Relaxed surfaces of Pt5NbP (P4/mmm)

Miller indices refer to the conventional cell with roughly a = 3.9 Å, c = 6.9 Å. A slab's termination, or an adsorbate's site, needn't be the most stable one. Unless it was free, the lattice is the bulk crystal's, which may come from another functional.

A (001) slab (4 Nb, 4 P and 20 Pt atoms), relaxed in RPBE:
28
Lattice="5.6657 0 0 0 5.6657 0 0 0 28.8511" pbc="T T F"
P 0 0 7.604
Pt 1.411 1.411 8.973
Pt 4.255 1.411 8.973
Pt 1.411 4.255 8.973
Pt 4.255 4.255 8.973
Nb 2.833 0 10.845
Nb 0 2.833 10.845
Pt 2.833 2.833 10.922
Pt 0 0 11.03
Pt 1.419 1.419 12.961
Pt 4.247 1.419 12.961
Pt 1.419 4.247 12.961
Pt 4.247 4.247 12.961
P 0 0 14.441
P 2.833 2.833 14.411
Pt 1.414 1.414 15.89
Pt 4.251 1.414 15.89
Pt 1.414 4.251 15.89
Pt 4.251 4.251 15.89
Pt 2.833 2.833 17.821
Pt 0 0 17.929
Nb 2.833 0 18.006
Nb 0 2.833 18.006
Pt 1.422 1.422 19.878
Pt 4.244 1.422 19.878
Pt 1.422 4.244 19.878
Pt 4.244 4.244 19.878
P 2.833 2.833 21.248

A (001) slab with H added as an adsorbate (1 H, 4 Nb, 4 P and 20 Pt atoms), relaxed in RPBE with the first 23 atoms held:
29
Lattice="5.6657 0 0 0 5.6657 0 0 0 28.8511" pbc="T T F"
P 0 0 6.354
Pt 1.411 1.411 7.723
Pt 4.255 1.411 7.723
Pt 1.411 4.255 7.723
Pt 4.255 4.255 7.723
Nb 2.833 0 9.595
Nb 0 2.833 9.595
Pt 2.833 2.833 9.672
Pt 0 0 9.78
Pt 1.419 1.419 11.711
Pt 4.247 1.419 11.711
Pt 1.419 4.247 11.711
Pt 4.247 4.247 11.711
P 0 0 13.191
P 2.833 2.833 13.161
Pt 1.414 1.414 14.64
Pt 4.251 1.414 14.64
Pt 1.414 4.251 14.64
Pt 4.251 4.251 14.64
Pt 2.833 2.833 16.571
Pt 0 0 16.679
Nb 2.833 0 16.756
Nb 0 2.833 16.756
Pt 1.428 4.263 18.637
Pt 4.238 4.263 18.637
Pt 1.429 1.458 18.686
Pt 4.236 1.458 18.686
H 0 1.117 19.684
P 2.833 2.9 20.058

A (001) slab with H added as an adsorbate (1 H, 4 Nb, 4 P and 20 Pt atoms), relaxed in RPBE with the first 23 atoms held:
29
Lattice="5.6657 0 0 0 5.6657 0 0 0 28.8511" pbc="T T F"
P 0 0 6.354
Pt 1.411 1.411 7.723
Pt 4.255 1.411 7.723
Pt 1.411 4.255 7.723
Pt 4.255 4.255 7.723
Nb 2.833 0 9.595
Nb 0 2.833 9.595
Pt 2.833 2.833 9.672
Pt 0 0 9.78
Pt 1.419 1.419 11.711
Pt 4.247 1.419 11.711
Pt 1.419 4.247 11.711
Pt 4.247 4.247 11.711
P 0 0 13.191
P 2.833 2.833 13.161
Pt 1.414 1.414 14.64
Pt 4.251 1.414 14.64
Pt 1.414 4.251 14.64
Pt 4.251 4.251 14.64
Pt 2.833 2.833 16.571
Pt 0 0 16.679
Nb 2.833 0 16.756
Nb 0 2.833 16.756
Pt 1.402 1.402 18.65
Pt 4.264 1.402 18.651
Pt 1.402 4.264 18.651
Pt 4.264 4.264 18.651
P 2.833 2.833 19.866
H 2.833 2.833 21.293

A (001) slab with CO added as an adsorbate (1 C, 4 Nb, 1 O, 4 P and 20 Pt atoms), relaxed in RPBE with the first 23 atoms held:
30
Lattice="5.6657 0 0 0 5.6657 0 0 0 28.8511" pbc="T T F"
P 0 0 6.354
Pt 1.411 1.411 7.723
Pt 4.255 1.411 7.723
Pt 1.411 4.255 7.723
Pt 4.255 4.255 7.723
Nb 2.833 0 9.595
Nb 0 2.833 9.595
Pt 2.833 2.833 9.672
Pt 0 0 9.78
Pt 1.419 1.419 11.711
Pt 4.247 1.419 11.711
Pt 1.419 4.247 11.711
Pt 4.247 4.247 11.711
P 0 0 13.191
P 2.833 2.833 13.161
Pt 1.414 1.414 14.64
Pt 4.251 1.414 14.64
Pt 1.414 4.251 14.64
Pt 4.251 4.251 14.64
Pt 2.833 2.833 16.571
Pt 0 0 16.679
Nb 2.833 0 16.756
Nb 0 2.833 16.756
Pt 1.429 4.273 18.624
Pt 4.236 4.273 18.624
Pt 1.421 1.473 18.751
Pt 4.245 1.473 18.751
P 2.833 2.974 20.089
C 0 1.017 20.2
O 0 0.768 21.348

A (001) slab with CO added as an adsorbate (1 C, 4 Nb, 1 O, 4 P and 20 Pt atoms), relaxed in RPBE with the first 23 atoms held:
30
Lattice="5.6657 0 0 0 5.6657 0 0 0 28.8511" pbc="T T F"
P 0 0 6.354
Pt 1.411 1.411 7.723
Pt 4.255 1.411 7.723
Pt 1.411 4.255 7.723
Pt 4.255 4.255 7.723
Nb 2.833 0 9.595
Nb 0 2.833 9.595
Pt 2.833 2.833 9.672
Pt 0 0 9.78
Pt 1.419 1.419 11.711
Pt 4.247 1.419 11.711
Pt 1.419 4.247 11.711
Pt 4.247 4.247 11.711
P 0 0 13.191
P 2.833 2.833 13.161
Pt 1.414 1.414 14.64
Pt 4.251 1.414 14.64
Pt 1.414 4.251 14.64
Pt 4.251 4.251 14.64
Pt 2.833 2.833 16.571
Pt 0 0 16.679
Nb 2.833 0 16.756
Nb 0 2.833 16.756
Pt 1.399 1.399 18.626
Pt 4.224 1.411 18.657
Pt 1.411 4.224 18.657
Pt 4.202 4.202 18.771
P 2.719 2.719 20.072
C 5.011 5.011 20.354
O 5.268 5.268 21.456
